Relaxed crystal structures

Na3Pd4H9 (R-3m), relaxed in r2SCAN:
{"group": "R-3m", "cell": {"a": 4.999, "c": 21.165}, "sites": [["Na", "3a", 0, 0, 0], ["Na", "6c", 0, 0, 0.427], ["Pd", "6c", 0, 0, 0.1516], ["Pd", "6c", 0, 0, 0.2835], ["H", "9e", 0.5, 0, 0], ["H", "18h", 0.1628, 0.8372, 0.7716]]}

Na2NiH4 (I4/mmm), relaxed in r2SCAN:
{"group": "I4/mmm", "cell": {"a": 3.464, "c": 11.259}, "sites": [["Na", "4e", 0, 0, 0.3594], ["Ni", "2a", 0, 0, 0], ["H", "4c", 0, 0.5, 0], ["H", "4e", 0, 0, 0.1461]]}

Na2NiH4 (I4/mmm), relaxed in r2SCAN:
{"group": "I4/mmm", "cell": {"a": 5.111, "c": 6.356}, "sites": [["Na", "4d", 0, 0.5, 0.25], ["Ni", "2a", 0, 0, 0], ["H", "8h", 0.2095, 0.2095, 0]]}

Na2NiH4 (I4/mmm), relaxed in PBEsol:
{"group": "I4/mmm", "cell": {"a": 3.435, "c": 11.401}, "sites": [["Na", "4e", 0, 0, 0.3604], ["Ni", "2a", 0, 0, 0], ["H", "4c", 0, 0.5, 0], ["H", "4e", 0, 0, 0.1402]]}

Na3Cu2H6 (I4/mmm), relaxed in r2SCAN:
{"group": "I4/mmm", "cell": {"a": 3.38, "c": 19.626}, "sites": [["Na", "2a", 0, 0, 0], ["Na", "4e", 0, 0, 0.1852], ["Cu", "4e", 0, 0, 0.3964], ["H", "4e", 0, 0, 0.3094], ["H", "8g", 0, 0.5, 0.087]]}

Na2LiRhH4 (I4/mmm), relaxed in r2SCAN:
{"group": "I4/mmm", "cell": {"a": 5.153, "c": 6.497}, "sites": [["Na", "4d", 0, 0.5, 0.25], ["Li", "2b", 0, 0, 0.5], ["Rh", "2a", 0, 0, 0], ["H", "8h", 0.2304, 0.2304, 0]]}

NaNi3H6 (C2/m), relaxed in r2SCAN:
{"group": "C2/m", "cell": {"a": 4.429, "b": 7.673, "c": 5.577, "beta": 105.52}, "sites": [["Na", "2a", 0, 0, 0], ["Ni", "2d", 0, 0.5, 0.5], ["Ni", "4h", 0, 0.1662, 0.5], ["H", "4i", 0.2203, 0, 0.6523], ["H", "8j", 0.2165, 0.3322, 0.651]]}
